Ba4H4At3I (I4mm)

Ba4H4At3I was derived from BaHAt (P4/nmm; itself a constructed crystal) by replacing 25% of the At by Cl in an ordered pattern, then replacing Cl by I.

How was it computed?
The geometry is from r2SCAN (our DFT code, 620 eV cutoff) under symmetry constraints. Single-point runs followed with the hybrid HSE06 (VASP). Values from PBEsol (our DFT code) and r2SCAN+SOC (our DFT code) follow a separate relaxation.

Computing times, on virtual CPUs of a shared AMD EPYC server
Method | k-points | One run
r2SCAN (our DFT code) | 4×4×4 | 87 s on 1 CPU
PBEsol (our DFT code) | 4×4×4 | 72 s on 1 CPU
r2SCAN+SOC (our DFT code) | 4×4×4 | 52 s on 16 CPUs
TASK (VASP) | 4×4×4 | not given
HSE06 (VASP) | 2×2×2 | not given
DD-RSH-CAM (VASP) | 2×2×2 | not given
HSE06+BSE (VASP) | 4×4×4 | not given
One run is the wall time to compute the 12-atom cell from scratch, at fixed geometry with those k-points, plus any analysis of its bands, orbitals and charges, which differs between methods. One run of DD-RSH-CAM (VASP) leaves out the run for its permittivity. The time of a method with +BSE in its name includes its semilocal bands and screening, but not the run whose gap it borrows.

The formation energy's elemental references include the I2 molecule. Spin-orbit coupling splits the 6p bands of At by 2 eV or more, so the gaps, masses and densities of states of a method without it are rough.

What does the calculation predict?
Property | r2SCAN | HSE06 | PBEsol | r2SCAN+SOC
Band gap (eV) | 3.13 | 3.59 | 2.40 | 2.72
Formation energy (eV/atom) | −1.471 | n/a | −1.282 | −1.308
Volume per atom (Å³) | 30.60 | n/a | 28.54 | 30.71
Mean static permittivity | 10.0 | n/a | 10.4 | n/a
Bulk modulus (GPa) | n/a | n/a | 27 | n/a
Harmonic-mean electron mass (m_e) | 0.496 | n/a | 0.464 | n/a

In r2SCAN the gap is direct; the valence edge is mainly At p and H s; the conduction edge is mainly Ba d. Excitons were added by the Bethe-Salpeter equation (HSE06+BSE, in VASP), on r2SCAN bands moved rigidly to the gap of HSE06. The equation's k-mesh and limited bands can put its refractive index 5% off, or 10% near the absorption edge. HSE06's gap is often 1 to 3 eV too narrow in a wide-gap crystal, and about 1 eV in a thin film, which puts the excitons too low by as much, and an index up to 15% too high. In HSE06+BSE, the mean refractive index at 589 nm is 2.37.

What is known of its stability?
At 0 K, r2SCAN finds no imaginary vibration at the zone centre.

Where are the atoms?
Tetragonal, I4mm (No. 107), with a = 6.756 Å, c = 16.088 Å
H 8c (0.251, 0.251, 0.2496)
Ba 2a (0, 0, 0.8319), 2a (0, 0, 0.3298), 4b (0, 1/2, 0.1669)
I 2a (0, 0, 0.0853)
At 2a (0, 0, 0.5793), 4b (0, 1/2, 0.4207)